Relaxed structures from a DFT study of Zr(NEtMe)4 adsorbed on Ru(0001), with a full layer of H in fcc hollows

They can include metastable forms and reference structures, such as a clean host or a free molecule. Learned potentials proposed many of the starting structures, and made any amorphous part.

A slab (C12H57N4Ru100Zr), relaxed in r2SCAN+rVV10 with the first 50 atoms held:
174
Lattice="13.485 0 0 -6.7425 11.6784 0 0 0 31" pbc="T T F"
Ru 0 1.557 5
Ru 2.697 1.557 5
Ru 5.394 1.557 5
Ru 8.091 1.557 5
Ru 10.788 1.557 5
Ru -1.349 3.893 5
Ru 1.349 3.893 5
Ru 4.045 3.893 5
Ru 6.742 3.893 5
Ru 9.44 3.893 5
Ru -2.697 6.229 5
Ru 0 6.229 5
Ru 2.697 6.229 5
Ru 5.394 6.229 5
Ru 8.091 6.229 5
Ru -4.045 8.564 5
Ru -1.349 8.564 5
Ru 1.349 8.564 5
Ru 4.045 8.564 5
Ru 6.742 8.564 5
Ru -5.394 10.9 5
Ru -2.697 10.9 5
Ru 0 10.9 5
Ru 2.697 10.9 5
Ru 5.394 10.9 5
Ru 1.349 0.779 7.126
Ru 4.045 0.779 7.126
Ru 6.742 0.779 7.126
Ru 9.44 0.779 7.126
Ru 12.136 0.779 7.126
Ru 0 3.114 7.126
Ru 2.697 3.114 7.126
Ru 5.394 3.114 7.126
Ru 8.091 3.114 7.126
Ru 10.788 3.114 7.126
Ru -1.349 5.45 7.126
Ru 1.349 5.45 7.126
Ru 4.045 5.45 7.126
Ru 6.742 5.45 7.126
Ru 9.44 5.45 7.126
Ru -2.697 7.786 7.126
Ru 0 7.786 7.126
Ru 2.697 7.786 7.126
Ru 5.394 7.786 7.126
Ru 8.091 7.786 7.126
Ru -4.045 10.121 7.126
Ru -1.349 10.121 7.126
Ru 1.349 10.121 7.126
Ru 4.045 10.121 7.126
Ru 6.742 10.121 7.126
Ru 0.003 1.555 9.236
Ru 2.701 1.558 9.237
Ru 5.396 1.557 9.237
Ru 8.094 1.555 9.236
Ru 10.791 1.556 9.233
Ru -1.345 3.891 9.234
Ru 1.353 3.891 9.239
Ru 4.049 3.893 9.23
Ru 6.744 3.89 9.24
Ru 9.442 3.891 9.235
Ru -2.694 6.227 9.234
Ru 0.003 6.226 9.236
Ru 2.7 6.226 9.234
Ru 5.396 6.226 9.233
Ru 8.093 6.226 9.235
Ru -4.042 8.562 9.233
Ru -1.346 8.562 9.234
Ru 1.351 8.563 9.233
Ru 4.048 8.563 9.233
Ru 6.746 8.563 9.233
Ru -5.39 10.899 9.233
Ru -2.694 10.898 9.234
Ru 0.003 10.898 9.234
Ru 2.7 10.898 9.233
Ru 5.396 10.899 9.235
Ru 1.349 0.776 11.344
Ru 4.047 0.779 11.348
Ru 6.743 0.776 11.346
Ru 9.44 0.778 11.346
Ru 12.138 0.778 11.346
Ru -0.001 3.116 11.348
Ru 10.789 3.113 11.349
Ru 4.046 5.448 11.345
Ru -1.349 5.45 11.346
Ru 1.35 5.452 11.347
Ru 6.742 5.453 11.347
Ru 9.442 5.451 11.346
Ru -2.696 7.784 11.346
Ru 0.001 7.786 11.346
Ru 2.694 7.787 11.344
Ru 5.398 7.787 11.34
Ru 8.091 7.786 11.346
Ru -4.045 10.118 11.345
Ru -1.348 10.119 11.345
Ru 1.35 10.121 11.347
Ru 4.045 10.122 11.345
Ru 6.745 10.122 11.345
Ru 2.701 3.114 11.355
Ru 5.392 3.111 11.36
Ru 8.093 3.115 11.35
H 10.787 0 12.38
H 1.36 2.349 12.356
H 4.041 2.316 12.396
H 6.728 2.341 12.359
H 9.453 2.327 12.379
H 12.129 2.331 12.381
H -0.004 4.677 12.374
H 2.699 4.675 12.382
H 5.394 4.675 12.378
H 8.094 4.679 12.368
H 10.786 4.669 12.383
H -1.349 7.007 12.382
H 1.35 7.012 12.383
H 4.039 7.015 12.354
H 6.743 7.012 12.381
H 9.438 7.007 12.381
H -5.395 9.346 12.383
H -2.698 9.342 12.38
H -0.001 9.347 12.382
H 2.698 9.341 12.382
H 5.396 9.353 12.37
H -4.028 11.665 12.365
H -1.364 11.671 12.371
H 1.36 11.673 12.378
H 6.731 11.674 12.38
H 1.651 1.005 14.116
H 7.773 3.034 14.143
H 6.57 0.952 14.176
H 0.398 3.008 14.268
H 4.252 5.826 14.289
H 6.688 5.286 14.421
H 4.987 8.14 14.385
H 1.455 5.266 14.5
H 3.12 0.798 15.066
H 5.075 0.814 15.096
C 2.14 1.281 15.064
C 6.055 1.298 15.089
N 5.948 2.741 15.128
C 7.271 3.322 15.089
H 8.302 5.212 15.126
H 3.016 6.805 15.061
N 2.242 2.718 15.216
C 0.912 3.3 15.203
C 7.283 4.828 15.216
C 4.03 6.394 15.21
C 0.898 4.809 15.322
H -0.128 5.181 15.271
C 5.003 7.565 15.313
H 6.026 7.231 15.492
H 1.542 0.828 15.869
H 6.629 0.91 15.945
H 7.897 2.874 15.882
Zr 4.089 3.474 15.854
H 0.31 2.853 16.013
H 4.715 8.241 16.119
H 6.871 5.153 16.174
H 1.344 5.143 16.262
N 4.045 5.466 16.331
C 3.82 6.104 17.612
H 2.894 6.701 17.605
N 4.092 2.657 17.725
H 2.236 1.731 17.763
H 6.12 3.193 17.858
H 4.637 6.78 17.892
H 3.729 5.347 18.39
C 3.02 2.017 18.467
C 5.331 2.754 18.476
H 5.681 1.764 18.803
H 3.395 1.086 18.922
H 1.951 3.785 19.11
H 5.235 3.384 19.37
C 2.403 2.895 19.553
H 1.626 2.349 20.091
H 3.146 3.219 20.284

A slab (C12H57N4Ru100Zr), relaxed in r2SCAN+rVV10 with the first 50 atoms held:
174
Lattice="13.485 0 0 -6.7425 11.6784 0 0 0 31" pbc="T T F"
Ru 0 1.557 5
Ru 2.697 1.557 5
Ru 5.394 1.557 5
Ru 8.091 1.557 5
Ru 10.788 1.557 5
Ru -1.349 3.893 5
Ru 1.349 3.893 5
Ru 4.045 3.893 5
Ru 6.742 3.893 5
Ru 9.44 3.893 5
Ru -2.697 6.229 5
Ru 0 6.229 5
Ru 2.697 6.229 5
Ru 5.394 6.229 5
Ru 8.091 6.229 5
Ru -4.045 8.564 5
Ru -1.349 8.564 5
Ru 1.349 8.564 5
Ru 4.045 8.564 5
Ru 6.742 8.564 5
Ru -5.394 10.9 5
Ru -2.697 10.9 5
Ru 0 10.9 5
Ru 2.697 10.9 5
Ru 5.394 10.9 5
Ru 1.349 0.779 7.126
Ru 4.045 0.779 7.126
Ru 6.742 0.779 7.126
Ru 9.44 0.779 7.126
Ru 12.136 0.779 7.126
Ru 0 3.114 7.126
Ru 2.697 3.114 7.126
Ru 5.394 3.114 7.126
Ru 8.091 3.114 7.126
Ru 10.788 3.114 7.126
Ru -1.349 5.45 7.126
Ru 1.349 5.45 7.126
Ru 4.045 5.45 7.126
Ru 6.742 5.45 7.126
Ru 9.44 5.45 7.126
Ru -2.697 7.786 7.126
Ru 0 7.786 7.126
Ru 2.697 7.786 7.126
Ru 5.394 7.786 7.126
Ru 8.091 7.786 7.126
Ru -4.045 10.121 7.126
Ru -1.349 10.121 7.126
Ru 1.349 10.121 7.126
Ru 4.045 10.121 7.126
Ru 6.742 10.121 7.126
Ru 0.003 1.555 9.232
Ru 2.699 1.556 9.236
Ru 5.397 1.555 9.235
Ru 8.094 1.556 9.237
Ru 10.789 1.555 9.235
Ru -1.346 3.89 9.236
Ru 1.351 3.892 9.235
Ru 4.048 3.892 9.234
Ru 6.747 3.89 9.236
Ru 9.442 3.89 9.234
Ru -2.695 6.227 9.234
Ru 0.003 6.227 9.235
Ru 2.699 6.227 9.232
Ru 5.396 6.227 9.234
Ru 8.094 6.227 9.231
Ru -4.042 8.563 9.235
Ru -1.346 8.562 9.236
Ru 1.351 8.561 9.234
Ru 4.048 8.562 9.234
Ru 6.745 8.562 9.236
Ru -5.391 10.898 9.234
Ru -2.694 10.899 9.234
Ru 0.004 10.897 9.234
Ru 2.7 10.9 9.239
Ru 5.397 10.898 9.234
Ru 1.349 0.777 11.346
Ru 4.045 0.779 11.347
Ru 6.742 0.778 11.345
Ru 12.138 0.779 11.344
Ru 0 3.115 11.343
Ru 2.698 3.114 11.348
Ru 5.393 3.114 11.342
Ru 10.787 3.111 11.349
Ru 1.349 5.45 11.347
Ru -1.345 5.45 11.345
Ru 4.044 5.45 11.346
Ru 6.744 5.451 11.342
Ru 9.436 5.451 11.343
Ru -2.697 7.784 11.348
Ru 0 7.784 11.348
Ru 2.698 7.783 11.345
Ru 5.395 7.784 11.347
Ru 8.092 7.785 11.346
Ru -4.045 10.121 11.346
Ru -1.348 10.12 11.346
Ru 1.347 10.12 11.347
Ru 4.049 10.12 11.346
Ru 6.743 10.122 11.346
Ru 9.44 0.779 11.359
Ru 8.094 3.114 11.357
H 2.696 0.001 12.381
H 5.386 0.002 12.374
H 10.792 0.01 12.364
H 13.482 0 12.381
H 1.354 2.332 12.375
H 4.037 2.331 12.381
H 6.751 2.328 12.366
H 9.442 2.345 12.396
H 12.128 2.336 12.372
H 0.002 4.672 12.378
H 2.698 4.671 12.383
H 5.393 4.686 12.368
H 8.088 4.67 12.377
H 10.781 4.669 12.353
H -4.044 7.005 12.382
H -1.35 7.009 12.383
H 1.348 7.01 12.383
H 4.045 7.007 12.383
H 6.741 7.013 12.377
H -5.395 9.342 12.38
H -2.698 9.343 12.381
H -0.008 9.339 12.381
H 2.702 9.335 12.367
H 5.403 9.336 12.379
H 1.346 11.677 12.371
H 1.678 10.124 14.261
H 4.042 10.42 14.292
H 6.759 0.272 14.374
H 5.692 3.812 14.392
H -1.58 4.758 14.445
H -0.36 1.703 14.465
H 8.108 5.831 14.471
H 5.926 2.086 14.576
H 10.179 4.952 14.68
H 0.155 3.361 14.758
H 11.487 0.211 14.96
H 6.426 5.829 14.992
N 9.388 0.086 15.137
C 6.096 3.043 15.065
C 3.958 11.148 15.114
C -0.144 2.432 15.247
C -2.398 4.574 15.155
C 1.613 10.752 15.168
C 7.457 5.766 15.344
H -0.536 10.563 15.303
C 0.224 11.346 15.259
N 7.494 3.246 15.352
N 10.948 3.173 15.486
Zr 9.199 2.093 15.662
H 0.709 2.071 15.825
H 5.491 3.07 15.986
H 7.646 6.633 15.981
H 1.789 10.062 16.011
H 4.166 10.604 16.049
H 6.844 0.296 16.149
C 7.705 4.474 16.116
H -2.196 5.184 16.051
C -1.354 2.638 16.152
H 8.743 4.495 16.486
H 11.866 1.683 16.624
H -1.075 3.31 16.981
H 7.072 4.458 17.019
N 9.217 1.874 17.733
H 1.823 11.578 17.739
H 10.207 3.691 18.08
C 8.668 0.733 18.441
H 6.587 1.335 18.359
C 9.668 2.917 18.631
C 7.315 0.998 19.102
H 9.382 0.4 19.212
H 8.847 3.41 19.171
H 10.356 2.512 19.389
H 6.931 0.09 19.574
H 7.388 1.766 19.873

A slab (C12H57N4Ru100Zr), relaxed in r2SCAN+rVV10 with the first 50 atoms held:
174
Lattice="13.485 0 0 -6.7425 11.6784 0 0 0 31" pbc="T T F"
Ru 0 1.557 5
Ru 2.697 1.557 5
Ru 5.394 1.557 5
Ru 8.091 1.557 5
Ru 10.788 1.557 5
Ru -1.349 3.893 5
Ru 1.349 3.893 5
Ru 4.045 3.893 5
Ru 6.742 3.893 5
Ru 9.44 3.893 5
Ru -2.697 6.229 5
Ru 0 6.229 5
Ru 2.697 6.229 5
Ru 5.394 6.229 5
Ru 8.091 6.229 5
Ru -4.045 8.564 5
Ru -1.349 8.564 5
Ru 1.349 8.564 5
Ru 4.045 8.564 5
Ru 6.742 8.564 5
Ru -5.394 10.9 5
Ru -2.697 10.9 5
Ru 0 10.9 5
Ru 2.697 10.9 5
Ru 5.394 10.9 5
Ru 1.349 0.779 7.126
Ru 4.045 0.779 7.126
Ru 6.742 0.779 7.126
Ru 9.44 0.779 7.126
Ru 12.136 0.779 7.126
Ru 0 3.114 7.126
Ru 2.697 3.114 7.126
Ru 5.394 3.114 7.126
Ru 8.091 3.114 7.126
Ru 10.788 3.114 7.126
Ru -1.349 5.45 7.126
Ru 1.349 5.45 7.126
Ru 4.045 5.45 7.126
Ru 6.742 5.45 7.126
Ru 9.44 5.45 7.126
Ru -2.697 7.786 7.126
Ru 0 7.786 7.126
Ru 2.697 7.786 7.126
Ru 5.394 7.786 7.126
Ru 8.091 7.786 7.126
Ru -4.045 10.121 7.126
Ru -1.349 10.121 7.126
Ru 1.349 10.121 7.126
Ru 4.045 10.121 7.126
Ru 6.742 10.121 7.126
Ru 0.003 1.555 9.237
Ru 2.699 1.555 9.236
Ru 5.396 1.556 9.235
Ru 8.094 1.556 9.234
Ru 10.791 1.556 9.236
Ru -1.346 3.891 9.237
Ru 1.351 3.891 9.236
Ru 4.048 3.891 9.233
Ru 6.745 3.891 9.234
Ru 9.442 3.891 9.235
Ru -2.695 6.227 9.235
Ru 0.003 6.227 9.235
Ru 2.7 6.227 9.235
Ru 5.396 6.227 9.237
Ru 8.093 6.227 9.235
Ru -4.043 8.562 9.234
Ru -1.346 8.562 9.236
Ru 1.351 8.562 9.233
Ru 4.048 8.562 9.236
Ru 6.744 8.563 9.236
Ru -5.391 10.898 9.232
Ru -2.694 10.899 9.235
Ru 0.003 10.898 9.235
Ru 2.7 10.898 9.231
Ru 5.396 10.897 9.23
Ru 1.349 0.775 11.346
Ru 4.046 0.778 11.347
Ru 6.741 0.779 11.346
Ru 9.439 0.779 11.343
Ru 12.137 0.778 11.35
Ru 2.699 3.114 11.347
Ru 5.394 3.115 11.347
Ru 8.09 3.114 11.347
Ru 10.785 3.114 11.349
Ru 1.348 5.45 11.348
Ru 4.045 5.449 11.348
Ru 6.743 5.45 11.347
Ru -1.348 5.451 11.346
Ru 9.44 5.45 11.347
Ru -2.697 7.786 11.347
Ru 0.001 7.786 11.347
Ru 2.697 7.785 11.346
Ru 5.395 7.787 11.348
Ru 8.092 7.784 11.347
Ru -4.044 10.122 11.346
Ru -1.348 10.122 11.347
Ru 1.348 10.12 11.345
Ru 4.048 10.12 11.342
Ru 6.741 10.123 11.344
Ru 0.001 3.113 11.351
H 5.395 0.001 12.383
H 8.085 0 12.369
H 10.792 0.004 12.367
H 13.48 0.002 12.378
H 1.363 2.331 12.37
H 4.043 2.336 12.382
H 6.741 2.337 12.381
H 9.426 2.327 12.377
H 12.129 2.313 12.361
H -2.696 4.687 12.376
H -0.003 4.685 12.381
H 2.693 4.669 12.383
H 5.393 4.675 12.383
H 8.093 4.669 12.382
H -4.047 7.008 12.382
H -1.349 7.008 12.38
H 1.349 7.009 12.383
H 4.03 6.998 12.374
H 6.75 7.001 12.378
H -5.394 9.35 12.368
H -2.7 9.343 12.381
H 0 9.343 12.381
H 2.704 9.341 12.374
H 5.394 9.369 12.373
H -4.042 11.675 12.381
H -0.126 2.769 14.132
H 10.937 3.044 14.197
H 5.286 7.939 14.224
H 3.116 11.344 14.311
H 0.923 0.511 14.499
H 7.43 8.841 14.491
H 3.871 8.838 14.735
H 1.842 10.231 14.799
H 8.353 0.31 14.956
H 1.955 1.822 15.066
C -0.158 2.273 15.123
C 4.848 8.481 15.08
C 2.342 11.173 15.079
C 1.007 1.311 15.242
C 10.967 2.58 15.199
N 12.05 1.627 15.311
H 9.997 2.107 15.368
C 7.096 9.273 15.447
N 5.69 9.622 15.404
H -5.773 10.154 15.642
H -0.043 3.094 15.853
H 11.075 3.406 15.921
H 4.032 6.653 15.899
H 1.045 0.862 16.24
C 4.637 7.499 16.23
H 7.323 8.537 16.233
Zr 4.932 11.407 16.159
N 2.921 11.132 16.404
H 5.584 7.105 16.604
H 4.117 7.99 17.057
H 1.38 9.989 17.228
H 7.926 0.048 17.407
C 1.933 10.919 17.438
N 5.799 11.545 18.009
H 12.214 1.935 18.125
H -5.164 10.432 18.108
H 5.989 9.492 18.251
C 12.694 1.135 18.695
H 0.26 1.422 18.833
C 6.264 10.407 18.786
C 2.548 10.843 18.822
H 3.264 10.021 18.884
C -5.717 10.395 19.049
H 9.821 0.087 19.065
H -5.432 9.484 19.578
H 1.773 10.681 19.573
H 12.228 1.107 19.691
H -5.406 11.243 19.661
H 5.73 10.379 19.75

A slab (C12H57N4Ru100Zr), relaxed in r2SCAN+rVV10 with the first 50 atoms held:
174
Lattice="13.485 0 0 -6.7425 11.6784 0 0 0 31" pbc="T T F"
Ru 0 1.557 5
Ru 2.697 1.557 5
Ru 5.394 1.557 5
Ru 8.091 1.557 5
Ru 10.788 1.557 5
Ru -1.349 3.893 5
Ru 1.349 3.893 5
Ru 4.045 3.893 5
Ru 6.742 3.893 5
Ru 9.44 3.893 5
Ru -2.697 6.229 5
Ru 0 6.229 5
Ru 2.697 6.229 5
Ru 5.394 6.229 5
Ru 8.091 6.229 5
Ru -4.045 8.564 5
Ru -1.349 8.564 5
Ru 1.349 8.564 5
Ru 4.045 8.564 5
Ru 6.742 8.564 5
Ru -5.394 10.9 5
Ru -2.697 10.9 5
Ru 0 10.9 5
Ru 2.697 10.9 5
Ru 5.394 10.9 5
Ru 1.349 0.779 7.126
Ru 4.045 0.779 7.126
Ru 6.742 0.779 7.126
Ru 9.44 0.779 7.126
Ru 12.136 0.779 7.126
Ru 0 3.114 7.126
Ru 2.697 3.114 7.126
Ru 5.394 3.114 7.126
Ru 8.091 3.114 7.126
Ru 10.788 3.114 7.126
Ru -1.349 5.45 7.126
Ru 1.349 5.45 7.126
Ru 4.045 5.45 7.126
Ru 6.742 5.45 7.126
Ru 9.44 5.45 7.126
Ru -2.697 7.786 7.126
Ru 0 7.786 7.126
Ru 2.697 7.786 7.126
Ru 5.394 7.786 7.126
Ru 8.091 7.786 7.126
Ru -4.045 10.121 7.126
Ru -1.349 10.121 7.126
Ru 1.349 10.121 7.126
Ru 4.045 10.121 7.126
Ru 6.742 10.121 7.126
Ru 0.002 1.556 9.233
Ru 2.699 1.556 9.235
Ru 5.397 1.555 9.234
Ru 8.094 1.555 9.237
Ru 10.789 1.555 9.239
Ru -1.346 3.891 9.234
Ru 1.351 3.892 9.235
Ru 4.048 3.892 9.232
Ru 6.746 3.891 9.236
Ru 9.443 3.891 9.236
Ru -2.694 6.227 9.234
Ru 0.003 6.227 9.236
Ru 2.7 6.227 9.236
Ru 5.396 6.226 9.23
Ru 8.093 6.227 9.235
Ru -4.042 8.562 9.235
Ru -1.345 8.563 9.235
Ru 1.351 8.564 9.24
Ru 4.048 8.562 9.236
Ru 6.746 8.562 9.233
Ru -5.39 10.899 9.232
Ru -2.693 10.898 9.233
Ru 0.003 10.898 9.228
Ru 2.699 10.897 9.236
Ru 5.397 10.899 9.235
Ru 1.347 0.779 11.345
Ru 4.045 0.781 11.342
Ru 6.744 0.773 11.345
Ru 12.138 0.778 11.348
Ru 0.001 3.114 11.346
Ru 2.698 3.114 11.347
Ru 5.388 3.116 11.34
Ru 10.791 3.115 11.348
Ru -1.349 5.45 11.348
Ru 1.349 5.449 11.348
Ru 4.047 5.45 11.346
Ru 6.744 5.45 11.347
Ru 9.441 5.45 11.347
Ru -2.696 7.786 11.348
Ru -0.001 7.785 11.348
Ru 2.696 7.784 11.35
Ru 5.397 7.782 11.342
Ru 8.093 7.786 11.346
Ru -4.045 10.121 11.344
Ru -1.349 10.12 11.343
Ru 4.047 10.123 11.344
Ru 6.746 10.122 11.344
Ru 9.438 0.777 11.354
Ru 8.091 3.116 11.355
Ru 1.35 10.124 11.354
H 6.723 2.32 12.345
H 2.691 0.005 12.367
H 5.389 0.007 12.368
H 8.086 0.012 12.399
H 10.788 0.018 12.378
H -1.344 2.334 12.381
H 1.349 2.337 12.38
H 4.041 2.333 12.382
H 9.457 2.318 12.366
H 0 4.672 12.381
H 2.698 4.674 12.382
H 5.399 4.672 12.38
H 8.088 4.703 12.377
H 10.783 4.672 12.385
H -4.044 7.009 12.381
H -1.352 7.006 12.384
H 1.341 7.001 12.377
H 4.06 7.003 12.377
H 6.74 7.007 12.38
H -5.394 9.346 12.381
H -2.695 9.345 12.38
H 0.002 9.345 12.376
H 5.424 9.326 12.359
H 2.674 9.353 12.365
H 6.738 11.674 12.384
H 8.032 2.995 13.973
H 4.194 9.796 14.024
H 2.675 7.963 14.209
H -0.838 10.802 14.443
H 6.059 1.509 14.476
H 10.435 2.297 14.543
H -3.275 11.049 14.48
H 0.249 8.322 14.602
H 5.707 3.213 14.735
C 7.781 2.693 15.018
C 6.306 2.374 15.098
C 3.91 10.055 15.056
C 2.319 8.298 15.201
H 4.105 11.125 15.172
H 0.787 6.79 15.29
H -1.582 9.469 15.308
N 2.527 9.725 15.324
H 4.161 0.691 15.432
N 8.626 1.605 15.428
C 0.877 7.875 15.376
C -1.377 10.551 15.372
C -2.713 11.287 15.386
C 10.006 2.047 15.527
H 8.004 3.593 15.618
H 4.599 9.51 15.721
H 2.96 7.77 15.928
H 10.638 1.282 15.985
H 6.005 2.15 16.125
Zr 1.453 11.317 16.112
H 10.088 2.947 16.154
H -3.32 10.979 16.238
H 0.485 8.181 16.35
N -0.501 10.823 16.503
H -1.462 9.438 17.778
C -1.091 10.476 17.78
H 3.615 9.771 17.863
H -1.939 11.121 18.041
N 2.291 11.362 17.974
H 8.046 1.518 18.245
C 3.175 10.416 18.628
H -0.347 10.565 18.572
C 8.683 0.823 18.803
H 9.576 1.381 19.12
H 4.007 10.957 19.107
H 1.69 8.948 19.193
H 8.131 0.536 19.708
C 2.477 9.54 19.666
H 3.188 8.855 20.134
H 2.023 10.138 20.459

The free adsorbate (C12H32N4Zr), relaxed in r2SCAN+rVV10:
49
C12H32N4Zr
Zr 0.119 -0.278 -0.131
C -1.889 -1.235 3.572
C -1.208 -1.856 2.354
N -0.182 -1.025 1.761
C 0.992 -0.853 2.596
H -1.184 -1.083 4.391
H -2.322 -0.266 3.316
H -2.686 -1.884 3.938
H -1.961 -2.064 1.587
H -0.782 -2.832 2.644
H 1.78 -0.323 2.043
H 0.796 -0.259 3.499
H 1.417 -1.817 2.915
C 0.955 3.677 -1.399
C -0.025 2.523 -1.199
N 0.145 1.78 0.039
C -0.091 2.577 1.223
H 1.986 3.331 -1.331
H 0.805 4.454 -0.649
H 0.807 4.133 -2.38
H -1.052 2.927 -1.264
H 0.074 1.822 -2.041
H 0.672 3.351 1.374
H -0.093 1.939 2.109
H -1.067 3.088 1.179
C 3.223 0.777 -1.652
C 3.141 -0.715 -1.405
N 1.858 -1.117 -0.876
C 1.805 -2.553 -0.657
H 3.043 1.331 -0.729
H 2.474 1.091 -2.383
H 4.205 1.054 -2.036
H 3.341 -1.255 -2.346
H 3.946 -1.018 -0.713
H 0.838 -2.853 -0.23
H 2.584 -2.895 0.04
H 1.928 -3.116 -1.594
C -3.043 0.516 -0.095
C -2.831 -0.515 -1.191
N -1.451 -0.946 -1.308
C -1.305 -1.915 -2.377
H -4.103 0.757 0.002
H -2.505 1.441 -0.31
H -2.699 0.144 0.875
H -3.182 -0.102 -2.151
H -3.471 -1.391 -0.993
H -1.619 -1.499 -3.346
H -1.919 -2.811 -2.198
H -0.266 -2.232 -2.477

A slab (C12H57N4Ru100Zr), relaxed in rev-vdW-DF2 with the first 50 atoms held:
174
Lattice="13.5565 0 0 -6.7782 11.7403 0 0 0 31.1643" pbc="T T F"
Ru 0 1.565 5.027
Ru 2.711 1.565 5.027
Ru 5.423 1.565 5.027
Ru 8.134 1.565 5.027
Ru 10.845 1.565 5.027
Ru -1.356 3.914 5.027
Ru 1.356 3.914 5.027
Ru 4.066 3.914 5.027
Ru 6.778 3.914 5.027
Ru 9.49 3.914 5.027
Ru -2.711 6.262 5.027
Ru 0 6.262 5.027
Ru 2.711 6.262 5.027
Ru 5.423 6.262 5.027
Ru 8.134 6.262 5.027
Ru -4.066 8.609 5.027
Ru -1.356 8.609 5.027
Ru 1.356 8.609 5.027
Ru 4.066 8.609 5.027
Ru 6.778 8.609 5.027
Ru -5.423 10.958 5.027
Ru -2.711 10.958 5.027
Ru 0 10.958 5.027
Ru 2.711 10.958 5.027
Ru 5.423 10.958 5.027
Ru 1.356 0.783 7.164
Ru 4.066 0.783 7.164
Ru 6.778 0.783 7.164
Ru 9.49 0.783 7.164
Ru 12.2 0.783 7.164
Ru 0 3.131 7.164
Ru 2.711 3.131 7.164
Ru 5.423 3.131 7.164
Ru 8.134 3.131 7.164
Ru 10.845 3.131 7.164
Ru -1.356 5.479 7.164
Ru 1.356 5.479 7.164
Ru 4.066 5.479 7.164
Ru 6.778 5.479 7.164
Ru 9.49 5.479 7.164
Ru -2.711 7.827 7.164
Ru 0 7.827 7.164
Ru 2.711 7.827 7.164
Ru 5.423 7.827 7.164
Ru 8.134 7.827 7.164
Ru -4.066 10.175 7.164
Ru -1.356 10.175 7.164
Ru 1.356 10.175 7.164
Ru 4.066 10.175 7.164
Ru 6.778 10.175 7.164
Ru 0.003 1.564 9.284
Ru 2.715 1.566 9.285
Ru 5.424 1.565 9.285
Ru 8.137 1.564 9.285
Ru 10.848 1.565 9.283
Ru -1.353 3.912 9.283
Ru 1.36 3.911 9.287
Ru 4.07 3.913 9.278
Ru 6.779 3.911 9.287
Ru 9.492 3.911 9.284
Ru -2.709 6.26 9.283
Ru 0.003 6.26 9.284
Ru 2.714 6.259 9.283
Ru 5.425 6.259 9.282
Ru 8.136 6.26 9.284
Ru -4.064 8.607 9.282
Ru -1.353 8.607 9.284
Ru 1.358 8.608 9.282
Ru 4.069 8.609 9.283
Ru 6.782 8.608 9.282
Ru -5.419 10.956 9.282
Ru -2.709 10.956 9.283
Ru 0.002 10.956 9.283
Ru 2.714 10.956 9.283
Ru 5.425 10.956 9.284
Ru 1.356 0.78 11.403
Ru 4.068 0.784 11.405
Ru 6.778 0.78 11.406
Ru 9.49 0.782 11.405
Ru 12.202 0.782 11.405
Ru -0.001 3.132 11.406
Ru 2.715 3.131 11.412
Ru 5.42 3.128 11.415
Ru 8.135 3.132 11.409
Ru 10.846 3.129 11.408
Ru -1.356 5.479 11.405
Ru 1.357 5.48 11.406
Ru 4.067 5.477 11.403
Ru 6.778 5.481 11.405
Ru 9.491 5.479 11.405
Ru -2.711 7.825 11.406
Ru 0.001 7.827 11.405
Ru 2.709 7.828 11.403
Ru 5.426 7.828 11.399
Ru 8.134 7.827 11.405
Ru -4.066 10.172 11.404
Ru -1.355 10.173 11.404
Ru 1.357 10.174 11.406
Ru 4.067 10.176 11.405
Ru 6.78 10.175 11.405
H 10.845 0 12.449
H 12.195 2.344 12.45
H 1.367 2.362 12.426
H 6.763 2.352 12.431
H -0.002 4.701 12.443
H 5.421 4.697 12.449
H 8.135 4.702 12.441
H 4.062 7.048 12.426
H 6.778 7.047 12.449
H -2.713 9.392 12.449
H 5.424 9.399 12.442
H -4.052 11.73 12.436
H -1.368 11.735 12.442
H 1.363 11.738 12.449
H 6.769 11.736 12.448
H 4.064 2.335 12.464
H 9.498 2.343 12.45
H 2.711 4.699 12.452
H 10.844 4.694 12.452
H -1.356 7.044 12.45
H 1.357 7.046 12.452
H 9.488 7.044 12.45
H -5.423 9.395 12.451
H -0.001 9.396 12.45
H 2.712 9.39 12.45
H 1.639 1.022 14.201
H 6.451 0.944 14.314
H 7.712 3.023 14.278
H 0.379 3.013 14.353
H 4.209 5.845 14.414
H 6.657 5.294 14.549
H 4.939 8.175 14.505
H 1.39 5.296 14.646
H 3.114 0.807 15.163
C 2.122 1.284 15.165
C 7.239 3.325 15.243
H 2.959 6.834 15.182
C 6.023 1.289 15.28
N 2.209 2.724 15.349
N 5.916 2.736 15.337
C 0.87 3.298 15.312
H 8.286 5.216 15.25
C 3.981 6.421 15.338
H 5.044 0.797 15.392
C 7.257 4.837 15.351
H -0.213 5.162 15.398
C 4.955 7.597 15.441
C 0.827 4.808 15.458
H 5.986 7.264 15.621
H 1.517 0.805 15.963
H 7.896 2.883 16.027
Zr 4.044 3.487 16.027
H 6.685 0.899 16.082
H 0.248 2.824 16.104
H 6.853 5.178 16.317
H 4.665 8.281 16.251
H 1.252 5.137 16.418
N 3.984 5.496 16.469
C 3.73 6.142 17.745
H 2.79 6.732 17.72
H 2.1 1.821 17.884
N 4 2.681 17.915
H 4.539 6.838 18.035
H 6.054 3.138 18.104
H 3.637 5.386 18.535
C 2.886 2.057 18.617
C 5.226 2.724 18.701
H 5.528 1.71 19.032
H 3.22 1.09 19.051
H 1.865 3.851 19.31
H 5.13 3.353 19.606
C 2.275 2.919 19.727
H 1.457 2.377 20.224
H 3.014 3.183 20.497
